Relaxed structures from a DFT study of O on Te's site at the coherent twin boundary on (111) in ZnTe (F-43m)

They can include metastable forms and reference structures, such as a clean host or a free molecule. Learned potentials proposed many of the starting structures, and made any amorphous part.

A guest at one site (OTe119Zn120), relaxed in r2SCAN:
240
Lattice="12.9704 -7.4884 0 0 14.9769 0 0 0 35.3345" pbc="T T T"
Zn 4.306 -0.001 0.007
Zn 8.668 7.487 0.007
Zn 0.002 14.79 0.538
O 0.001 14.488 2.462
Te 6.487 -3.734 2.626
Te 10.76 -3.714 2.613
Te 4.144 -0.028 2.641
Te 8.59 0.029 2.634
Te 2.212 3.774 2.613
Te 6.485 3.755 2.626
Te 10.846 3.778 2.616
Te 0.001 7.473 2.63
Te 4.382 7.517 2.634
Te 8.828 7.46 2.641
Te 2.126 11.266 2.616
Zn 11.307 6.362 3.25
Zn 1.665 13.851 3.249
Zn 6.384 -1.225 3.496
Zn 10.765 -1.2 3.511
Zn 4.348 2.453 3.511
Zn 8.668 2.545 3.499
Zn 2.207 6.288 3.51
Zn 6.588 6.264 3.496
Zn 8.624 9.942 3.511
Zn 0.001 9.973 3.484
Zn 4.304 10.034 3.499
Zn 0 3.018 3.684
Te 2.081 -1.195 5.985
Te 10.89 6.294 5.985
Te 6.464 -1.212 6.141
Te 8.661 2.531 6.143
Te 6.507 6.276 6.141
Te 0 10.018 6.142
Te 4.31 10.02 6.143
Te 8.641 -4.966 6.152
Te 10.798 -1.22 6.156
Te 0 2.519 6.204
Te 4.33 2.522 6.152
Te 2.173 6.269 6.156
Zn 8.719 5.056 6.95
Zn 8.627 -2.467 7.034
Zn 4.253 -2.432 6.95
Zn 2.191 1.228 7.019
Zn 6.496 1.284 7.035
Zn 10.82 1.284 7.036
Zn 4.344 5.021 7.034
Zn 10.78 8.717 7.019
Zn 2.151 8.773 7.036
Zn 6.475 8.773 7.035
Zn 0 12.533 7.028
Zn 0 5.048 7.059
Te 4.3 -2.459 9.634
Te 8.671 5.03 9.634
Te 10.808 -6.225 9.677
Te 8.639 -2.473 9.691
Te 2.163 1.264 9.677
Te 6.492 1.277 9.69
Te 10.81 1.271 9.693
Te 0 5.019 9.706
Te 4.332 5.015 9.691
Te 2.161 8.759 9.693
Te 6.479 8.765 9.69
Te 0 12.503 9.682
Zn 8.647 -4.973 10.574
Zn 2.157 -1.229 10.579
Zn 6.464 -1.228 10.56
Zn 10.799 -1.223 10.585
Zn 0 2.511 10.57
Zn 4.324 2.515 10.574
Zn 8.655 2.541 10.562
Zn 2.172 6.265 10.585
Zn 6.507 6.261 10.56
Zn 10.814 6.26 10.579
Zn 0 10.009 10.58
Zn 4.316 10.029 10.562
Te 8.649 -4.979 13.222
Te 2.162 -1.234 13.225
Te 6.48 -1.235 13.212
Te 10.808 -1.233 13.23
Te 0.001 2.509 13.219
Te 4.323 2.51 13.222
Te 8.648 2.519 13.214
Te 2.165 6.256 13.23
Te 6.493 6.254 13.212
Te 10.81 6.254 13.225
Te 0.001 10.001 13.228
Te 4.325 10.007 13.214
Zn 6.487 -3.729 14.108
Zn 10.81 -3.732 14.111
Zn 0.001 0.013 14.111
Zn 4.324 0.013 14.111
Zn 8.641 0.019 14.1
Zn 2.163 3.756 14.111
Zn 6.486 3.76 14.108
Zn 10.809 3.758 14.114
Zn 0.001 7.504 14.114
Zn 4.332 7.507 14.1
Zn 8.649 7.502 14.111
Zn 2.164 11.246 14.114
Te 6.488 -3.739 16.759
Te 10.811 -3.74 16.761
Te 0.002 0.005 16.761
Te 4.326 0.005 16.761
Te 8.646 0.007 16.754
Te 2.164 3.749 16.761
Te 6.487 3.75 16.759
Te 10.81 3.749 16.763
Te 0.002 7.494 16.764
Te 4.328 7.496 16.754
Te 8.649 7.494 16.761
Te 2.165 11.238 16.763
Zn 10.811 -6.237 17.649
Zn 4.327 -2.492 17.649
Zn 8.649 -2.489 17.646
Zn 2.164 1.252 17.649
Zn 6.487 1.253 17.649
Zn 10.808 1.251 17.649
Zn 0.002 4.996 17.649
Zn 4.326 4.999 17.646
Zn 8.648 4.997 17.649
Zn 2.166 8.74 17.649
Zn 6.487 8.742 17.649
Zn 0.002 12.485 17.649
Te 8.649 -2.5 20.297
Te 2.165 1.244 20.299
Te 6.489 1.243 20.3
Te 10.81 1.243 20.3
Te 0.003 4.988 20.299
Te 4.327 4.989 20.297
Te 8.65 4.988 20.299
Te 2.166 8.732 20.3
Te 6.488 8.732 20.3
Te 10.812 8.732 20.299
Te 0.003 12.477 20.299
Te 4.327 12.477 20.299
Zn 6.488 -1.254 21.189
Zn 10.811 -1.254 21.188
Zn 0.003 2.491 21.187
Zn 4.327 2.492 21.185
Zn 8.649 2.492 21.19
Zn 2.165 6.234 21.188
Zn 6.489 6.234 21.189
Zn 10.811 6.235 21.187
Zn 0.003 9.979 21.185
Zn 4.327 9.981 21.19
Zn 8.65 9.98 21.185
Zn 2.165 13.724 21.187
Te 6.487 -1.264 23.84
Te 10.813 -1.263 23.838
Te 0.003 2.482 23.837
Te 4.325 2.482 23.836
Te 8.648 2.486 23.84
Te 2.165 6.225 23.838
Te 6.49 6.224 23.84
Te 10.812 6.227 23.837
Te 0.003 9.974 23.836
Te 4.329 9.974 23.84
Te 8.652 9.97 23.836
Te 2.165 13.716 23.837
Zn 10.813 -3.761 24.732
Zn 4.326 -0.014 24.732
Zn 8.65 -0.014 24.725
Zn 2.164 3.727 24.732
Zn 6.483 3.727 24.738
Zn 10.812 3.731 24.732
Zn 0.003 7.477 24.727
Zn 4.327 7.475 24.725
Zn 8.651 7.475 24.732
Zn 2.165 11.22 24.732
Zn 6.495 11.215 24.738
Zn 0.003 14.963 24.73
Te 10.816 -3.77 27.393
Te 4.326 -0.024 27.392
Te 8.65 -0.02 27.382
Te 2.161 3.718 27.393
Te 6.472 3.714 27.4
Te 10.81 3.727 27.392
Te 0.003 7.476 27.386
Te 4.327 7.468 27.382
Te 8.651 7.464 27.392
Te 2.167 11.215 27.392
Te 6.505 11.202 27.4
Te 0.003 14.954 27.39
Zn 6.491 -1.274 28.275
Zn 10.813 -1.269 28.266
Zn 0.003 2.467 28.292
Zn 4.309 2.463 28.31
Zn 8.645 2.475 28.275
Zn 2.164 6.219 28.266
Zn 6.486 6.215 28.275
Zn 10.813 6.222 28.288
Zn 0.003 9.972 28.288
Zn 4.332 9.964 28.275
Zn 8.668 9.951 28.31
Zn 2.164 13.711 28.288
Te 6.491 -1.28 30.92
Te 10.81 -1.275 30.91
Te 0.002 2.461 30.946
Te 8.64 2.469 30.92
Te 2.165 6.214 30.91
Te 6.484 6.208 30.92
Te 10.812 6.214 30.938
Te 0.003 9.974 30.937
Te 4.335 9.957 30.92
Te 2.163 13.703 30.938
Te 4.286 2.444 30.966
Te 8.69 9.933 30.966
Zn 8.653 -2.531 31.798
Zn 6.478 1.218 31.803
Zn 10.808 1.221 31.791
Zn 0.003 4.968 31.79
Zn 4.322 4.958 31.798
Zn 8.646 4.964 31.81
Zn 2.167 8.709 31.791
Zn 6.498 8.706 31.803
Zn 0.003 12.474 31.842
Zn 4.329 12.452 31.81
Zn 2.118 1.191 31.907
Zn 10.857 8.68 31.907
Te 8.654 -2.535 34.446
Te 6.476 1.217 34.45
Te 10.802 1.207 34.437
Te 0.002 4.97 34.436
Te 4.319 4.953 34.446
Te 2.172 8.696 34.437
Te 6.498 8.706 34.45
Te 8.657 4.975 34.452
Te 0.001 12.469 34.495
Te 4.316 12.464 34.452
Te 2.055 1.149 34.583
Te 10.919 8.638 34.583
Zn 10.824 -3.801 35.282
Zn 8.641 -0.033 35.322
Zn 2.15 3.687 35.282
Zn 6.499 3.72 35.311
Zn 10.821 3.697 35.316
Zn 0.002 7.468 35.316
Zn 4.333 7.456 35.322
Zn 2.152 11.185 35.316
Zn 6.475 11.208 35.312

A guest at one site (OTe119Zn120), relaxed in r2SCAN:
240
Lattice="12.9704 -7.4884 0 0 14.9769 0 0 0 35.3345" pbc="T T T"
Te 6.491 -3.749 2.638
Te 10.801 -3.74 2.631
Te 4.327 -0.002 2.631
Te 8.654 -0.003 2.638
Te 2.162 3.748 2.631
Te 6.493 3.749 2.631
Te 10.803 3.739 2.638
Te -0.001 7.496 2.638
Te 4.324 7.496 2.638
Te 8.64 7.485 2.638
Te 12.967 7.486 2.631
Te 2.162 11.223 2.631
Zn 12.961 -4.987 3.491
Zn 6.492 -1.252 3.514
Zn 10.818 -1.247 3.534
Zn 4.334 2.502 3.491
Zn 8.644 2.488 3.534
Zn 12.965 2.503 3.534
Zn 2.162 6.248 3.513
Zn 6.477 6.241 3.534
Zn 10.802 6.236 3.513
Zn 4.329 9.992 3.534
Zn 8.651 9.976 3.534
Zn 2.162 13.717 3.491
Te 12.927 -4.967 6.156
Te 6.505 -1.259 6.159
Te 10.827 -1.251 6.182
Te 4.367 2.521 6.156
Te 8.635 2.482 6.182
Te 12.964 2.514 6.182
Te 6.467 6.237 6.182
Te 10.789 6.229 6.159
Te 2.162 6.263 6.159
Te 4.33 10.002 6.182
Te 8.659 9.97 6.182
Te 2.162 13.679 6.156
Zn 2.162 1.248 6.526
Zn 4.367 -2.486 7.105
Zn 8.666 -2.507 7.065
Zn 6.498 1.205 7.105
Zn 10.809 1.248 7.078
Zn 0.031 5.025 7.105
Zn 4.293 5.025 7.105
Zn 8.629 4.982 7.065
Zn 12.927 5.003 7.105
Zn 6.485 8.736 7.077
Zn 10.796 8.693 7.105
Zn 2.162 8.758 7.065
Te 10.983 -6.231 9.734
Te 8.662 -2.505 9.712
Te 4.228 -2.35 9.734
Te 10.809 1.248 9.726
Te 6.311 1.257 9.734
Te 0.079 4.837 9.734
Te 4.245 4.836 9.734
Te 8.632 4.983 9.712
Te 6.485 8.736 9.726
Te 2.162 8.754 9.712
Te 0.096 12.627 9.734
O 2.161 1.248 10.199
Zn 8.732 -5.023 10.575
Zn 10.878 -1.306 10.575
Zn 6.483 -1.247 10.572
Zn 2.162 -0.67 10.559
Zn 0.5 2.207 10.559
Zn 3.823 2.207 10.559
Zn 8.562 2.465 10.575
Zn 2.162 6.237 10.572
Zn 6.416 6.182 10.575
Zn 10.811 6.241 10.572
Zn 0.016 10.074 10.575
Zn 4.308 10.074 10.575
Te 10.823 -1.254 13.221
Te 2.162 -1.199 13.2
Te 6.479 -1.245 13.228
Te 0.043 2.471 13.199
Te 4.281 2.471 13.199
Te 8.635 2.486 13.221
Te 12.968 2.512 13.22
Te 2.162 6.233 13.228
Te 6.471 6.235 13.22
Te 10.815 6.244 13.228
Te 4.326 10 13.22
Te 8.659 9.975 13.22
Zn 10.839 -3.762 14.067
Zn 6.496 -3.739 14.1
Zn 0.012 0.006 14.139
Zn 4.312 0.006 14.139
Zn 8.647 -0.013 14.1
Zn 2.162 3.731 14.139
Zn 6.455 3.727 14.068
Zn 10.798 3.75 14.1
Zn 0.011 7.495 14.1
Zn 4.313 7.495 14.1
Zn 8.647 7.476 14.1
Zn 2.162 11.267 14.068
Te 10.821 -3.751 16.729
Te 6.474 3.737 16.729
Te 2.162 11.246 16.729
Te 6.49 -3.746 16.751
Te 4.326 -0.002 16.777
Te 8.651 -0.003 16.751
Te 2.162 3.747 16.777
Te 10.804 3.742 16.751
Te 0.001 7.494 16.751
Te 4.323 7.494 16.751
Te 8.643 7.485 16.751
Te 12.968 7.487 16.777
Zn 8.659 -2.503 17.624
Zn 12.966 -2.492 17.637
Zn 2.162 1.248 17.65
Zn 6.491 1.25 17.637
Zn 10.809 1.248 17.635
Zn 4.328 4.996 17.637
Zn 8.636 4.986 17.624
Zn 2.162 8.75 17.624
Zn 6.485 8.736 17.636
Zn 10.803 8.738 17.637
Zn -0.001 12.475 17.637
Zn 4.325 12.475 17.637
Te 10.806 -6.239 20.287
Te 8.651 -2.498 20.277
Te 12.968 -2.494 20.287
Te 2.162 1.248 20.298
Te 6.489 1.25 20.287
Te 10.809 1.248 20.286
Te 4.327 4.994 20.287
Te 8.644 4.99 20.277
Te 2.162 8.741 20.278
Te 6.485 8.736 20.286
Te 0 12.477 20.287
Te 4.324 12.477 20.287
Zn 8.645 -4.991 21.17
Zn 12.968 -4.991 21.17
Zn 6.488 -1.25 21.162
Zn 10.807 -1.248 21.17
Zn 4.326 2.498 21.17
Zn 8.649 2.498 21.17
Zn 2.162 6.243 21.162
Zn 6.487 6.241 21.17
Zn 10.806 6.239 21.162
Zn 0.001 9.982 21.17
Zn 4.323 9.982 21.17
Zn 2.162 13.726 21.17
Te 8.646 -4.992 23.819
Te 6.486 -1.249 23.814
Te 10.808 -1.248 23.819
Te -0.001 2.497 23.82
Te 4.325 2.497 23.82
Te 8.648 2.497 23.819
Te 2.162 6.241 23.814
Te 6.486 6.24 23.819
Te 10.808 6.24 23.814
Te 0 9.983 23.819
Te 4.323 9.983 23.819
Te 2.162 13.727 23.82
Zn 6.484 -3.744 24.706
Zn 10.808 -3.744 24.708
Zn -0.001 -0.001 24.705
Zn 4.324 -0.001 24.705
Zn 8.646 0 24.706
Zn 2.162 3.745 24.705
Zn 6.486 3.745 24.707
Zn 10.809 3.745 24.706
Zn 0 7.487 24.706
Zn 4.323 7.487 24.706
Zn 8.648 7.488 24.706
Zn 2.162 11.231 24.708
Te 6.485 -3.744 27.366
Te 10.809 -3.744 27.368
Te 0 0 27.366
Te 4.324 0 27.366
Te 8.647 0 27.366
Te 2.162 3.744 27.366
Te 6.486 3.744 27.367
Te 10.809 3.744 27.366
Te 0 7.488 27.366
Te 4.323 7.488 27.366
Te 8.647 7.488 27.366
Te 2.162 11.232 27.367
Zn 8.647 -4.992 28.253
Zn 2.162 -1.248 28.253
Zn 6.485 -1.248 28.253
Zn 10.809 -1.248 28.253
Zn 0 2.496 28.254
Zn 4.324 2.496 28.253
Zn 8.648 2.496 28.253
Zn 2.162 6.24 28.254
Zn 6.486 6.24 28.253
Zn 10.809 6.24 28.254
Zn 0 9.984 28.253
Zn 4.324 9.984 28.253
Te 8.647 -4.992 30.902
Te 2.162 -1.249 30.903
Te 6.485 -1.248 30.902
Te 10.808 -1.248 30.902
Te 0 2.496 30.903
Te 4.324 2.496 30.903
Te 8.647 2.496 30.902
Te 2.162 6.239 30.902
Te 6.486 6.24 30.902
Te 10.809 6.24 30.902
Te 0 9.984 30.902
Te 4.323 9.984 30.902
Zn 10.808 -6.241 31.786
Zn 4.324 -2.497 31.785
Zn 8.646 -2.496 31.784
Zn 2.162 1.248 31.783
Zn 6.486 1.248 31.785
Zn 10.809 1.248 31.784
Zn 0 4.993 31.785
Zn 4.324 4.993 31.785
Zn 8.648 4.992 31.784
Zn 2.162 8.736 31.784
Zn 6.485 8.736 31.784
Zn 0 12.48 31.785
Te 4.325 -2.498 34.436
Te 8.645 -2.495 34.435
Te 2.162 1.248 34.434
Te 6.487 1.247 34.436
Te 10.809 1.248 34.434
Te -0.001 4.994 34.436
Te 4.324 4.994 34.436
Te 8.649 4.993 34.435
Te 12.969 4.99 34.436
Te 2.162 8.734 34.435
Te 6.485 8.736 34.435
Te 10.806 8.736 34.437
Zn 10.807 -3.743 35.315
Zn -0.001 -0.001 35.314
Zn 4.324 -0.001 35.314
Zn 8.65 -0.001 35.322
Zn 2.162 3.745 35.314
Zn 6.487 3.745 35.315
Zn 10.807 3.742 35.322
Zn -0.001 7.491 35.322
Zn 4.325 7.491 35.322
Zn 8.644 7.488 35.322
Zn 2.162 11.23 35.315
Zn 6.487 11.23 35.322

A guest at one site (OTe119Zn120), relaxed in r2SCAN:
240
Lattice="12.9704 -7.4884 0 0 14.9769 0 0 0 35.3345" pbc="T T T"
Zn 10.81 -3.758 0.019
Zn 4.31 0 0.022
Zn 8.64 -0.009 -0.002
Zn 2.155 3.733 0.022
Zn 6.455 3.726 0.043
Zn 4.312 7.487 -0.002
Zn 12.962 7.483 0.004
Zn 2.151 11.24 0.018
Te 8.639 -0.013 2.645
Te 12.96 -0.008 2.64
Te 10.786 3.731 2.635
Te 4.308 7.488 2.645
Te 8.624 7.476 2.635
Te 6.473 11.227 2.64
Te 10.818 -3.769 2.672
Te 4.304 -0.003 2.677
Te 2.15 3.728 2.677
Te 6.424 3.709 2.704
Te 12.954 7.479 2.655
Te 2.145 11.254 2.672
Zn 6.474 -1.257 3.529
Zn 10.803 -1.263 3.527
Zn 8.625 2.486 3.524
Zn 12.954 2.49 3.517
Zn 2.149 6.235 3.529
Zn 6.466 6.226 3.524
Zn 10.785 6.226 3.514
Zn 4.308 9.987 3.528
Zn 8.634 9.973 3.517
Zn 2.14 -1.223 3.59
Zn 0.011 2.464 3.59
Zn 4.258 2.458 3.667
Te 10.807 -1.269 6.174
Te 6.472 -1.249 6.173
Te 8.624 2.483 6.171
Te 12.945 2.478 6.161
Te 2.154 6.23 6.173
Te 6.462 6.227 6.172
Te 10.784 6.226 6.152
Te 4.304 9.994 6.175
Te 8.619 9.972 6.161
Te 2.126 -1.218 6.253
Te 0.008 2.45 6.253
Te 4.154 2.398 6.348
Zn 8.635 -2.508 7.043
Zn 6.433 1.267 7.016
Zn 4.314 4.937 7.016
Zn 8.632 4.984 7.044
Zn 12.938 4.968 7.048
Zn 2.146 8.732 7.043
Zn 10.771 8.721 7.048
Zn 12.969 -2.518 7.07
Zn 10.791 1.228 7.052
Zn 6.458 8.731 7.052
Zn 4.304 12.49 7.07
Zn 1.941 1.121 7.602
O 1.697 0.979 9.526
Te 8.66 -2.492 9.701
Te 4.213 -2.343 9.711
Te 6.542 1.213 9.692
Te 10.864 1.209 9.708
Te 0.078 4.819 9.711
Te 8.626 4.98 9.704
Te 12.965 5.032 9.692
Te 4.321 5.059 9.692
Te 2.172 8.745 9.702
Te 10.841 8.711 9.693
Te 6.479 8.804 9.708
Zn 2.002 -0.768 10.324
Zn 0.336 2.118 10.324
Zn 8.694 -4.987 10.581
Zn 6.466 -1.296 10.598
Zn 10.887 -1.329 10.57
Zn 8.712 2.478 10.592
Zn 2.111 6.247 10.598
Zn 10.785 6.227 10.572
Zn 6.502 6.306 10.591
Zn 0.028 10.023 10.582
Zn 4.293 10.092 10.57
Zn 4.798 2.77 10.762
Te 2.168 -1.151 13.057
Te 0.087 2.453 13.057
Te 8.684 -4.987 13.224
Te 10.853 -1.252 13.215
Te 6.513 -1.244 13.235
Te 8.679 2.501 13.236
Te 2.18 6.262 13.235
Te 6.506 6.265 13.236
Te 10.835 6.255 13.226
Te 0.024 10.014 13.224
Te 4.343 10.025 13.215
Te 4.347 2.51 13.28
Zn 10.902 -3.776 14.023
Zn 2.181 11.329 14.023
Zn 6.521 -3.74 14.112
Zn 0.046 0.026 14.096
Zn 4.321 -0.033 14.086
Zn 8.687 -0.004 14.104
Zn 2.132 3.758 14.087
Zn 6.535 3.773 14.133
Zn 10.835 3.77 14.115
Zn 0.022 7.517 14.112
Zn 4.34 7.524 14.104
Zn 8.683 7.498 14.115
Te 10.858 -3.748 16.696
Te 0.023 0.013 16.741
Te 4.338 0.01 16.737
Te 2.178 3.751 16.737
Te 2.184 11.277 16.696
Te 6.511 -3.736 16.757
Te 8.675 0.003 16.752
Te 6.51 3.758 16.77
Te 10.831 3.757 16.763
Te 0.02 7.507 16.757
Te 4.341 7.511 16.751
Te 8.669 7.501 16.763
Zn 10.836 -6.225 17.631
Zn 4.342 -2.485 17.63
Zn 8.694 -2.503 17.612
Zn 6.505 1.249 17.628
Zn 2.178 1.257 17.634
Zn 10.828 1.261 17.645
Zn 0.02 5.002 17.63
Zn 4.334 5.009 17.628
Zn 6.506 8.747 17.645
Zn 2.179 8.781 17.612
Zn 0.028 12.496 17.631
Zn 8.675 5.008 17.652
Te 10.828 -6.23 20.282
Te 4.339 -2.487 20.28
Te 8.673 -2.494 20.269
Te 2.179 1.257 20.283
Te 6.5 1.254 20.28
Te 10.824 1.256 20.293
Te 0.016 5.001 20.28
Te 4.336 5.002 20.28
Te 8.663 5.001 20.298
Te 6.5 8.745 20.293
Te 2.176 8.758 20.269
Te 0.019 12.492 20.282
Zn 8.665 -4.985 21.172
Zn 2.179 -1.239 21.172
Zn 6.508 -1.246 21.16
Zn 10.824 -1.243 21.172
Zn 0.017 2.506 21.172
Zn 4.339 2.505 21.169
Zn 8.66 2.502 21.175
Zn 6.496 6.248 21.175
Zn 2.175 6.258 21.16
Zn 10.828 6.251 21.172
Zn 0.016 9.996 21.172
Zn 4.336 9.995 21.172
Te 8.657 -4.987 23.821
Te 2.172 -1.242 23.822
Te 6.498 -1.245 23.813
Te 10.819 -1.244 23.821
Te 0.011 2.502 23.822
Te 4.334 2.502 23.819
Te 8.655 2.5 23.824
Te 2.171 6.249 23.813
Te 6.493 6.245 23.824
Te 10.82 6.247 23.822
Te 0.01 9.991 23.822
Te 4.332 9.991 23.821
Zn 6.494 -3.739 24.713
Zn 10.819 -3.74 24.714
Zn 0.01 0.005 24.717
Zn 4.336 0.004 24.711
Zn 8.656 0.002 24.715
Zn 6.493 3.749 24.716
Zn 10.817 3.749 24.714
Zn 2.172 3.753 24.711
Zn 0.01 7.493 24.713
Zn 4.33 7.494 24.715
Zn 8.656 7.493 24.714
Zn 2.17 11.239 24.714
Te 6.489 -3.741 27.373
Te 10.813 -3.744 27.373
Te 0.002 0.001 27.377
Te 4.329 0.001 27.373
Te 8.651 0 27.375
Te 2.166 3.748 27.373
Te 6.487 3.745 27.375
Te 10.81 3.746 27.374
Te 0.004 7.49 27.373
Te 4.325 7.491 27.375
Te 8.649 7.489 27.374
Te 2.164 11.236 27.373
Zn 8.65 -4.991 28.264
Zn 2.166 -1.245 28.265
Zn 6.489 -1.247 28.27
Zn 10.813 -1.248 28.265
Zn 0.005 2.498 28.265
Zn 4.326 2.497 28.266
Zn 8.648 2.496 28.266
Zn 2.165 6.243 28.27
Zn 6.486 6.241 28.266
Zn 10.809 6.24 28.27
Zn 0.003 9.986 28.264
Zn 4.326 9.988 28.265
Te 12.968 -4.995 30.914
Te 6.484 -1.25 30.92
Te 10.809 -1.253 30.913
Te 4.32 2.494 30.915
Te 8.641 2.492 30.914
Te 12.967 2.495 30.911
Te 2.159 6.241 30.92
Te 6.479 6.237 30.914
Te 10.799 6.235 30.92
Te 4.319 9.987 30.913
Te 8.645 9.982 30.911
Te 2.158 13.728 30.914
Zn 4.319 -2.495 31.805
Zn 8.648 -2.501 31.804
Zn 2.159 1.246 31.804
Zn 6.479 1.246 31.808
Zn 10.805 1.244 31.795
Zn -0.001 4.987 31.806
Zn 4.319 4.988 31.808
Zn 8.634 4.985 31.81
Zn 12.966 4.991 31.8
Zn 2.158 8.74 31.804
Zn 6.48 8.735 31.794
Zn 10.805 8.733 31.8
Te 10.8 1.24 34.442
Te 6.474 8.733 34.442
Te 8.649 -2.508 34.454
Te 12.967 -2.507 34.457
Te 2.153 1.243 34.455
Te 6.473 1.24 34.461
Te 4.311 4.985 34.461
Te 8.617 4.975 34.462
Te 12.959 4.988 34.45
Te 2.153 8.743 34.454
Te 10.799 8.728 34.45
Te 4.313 12.483 34.457
Zn 12.963 -0.006 35.328
Zn 10.793 3.736 35.324
Zn 8.633 7.479 35.324
Zn 6.477 11.229 35.328
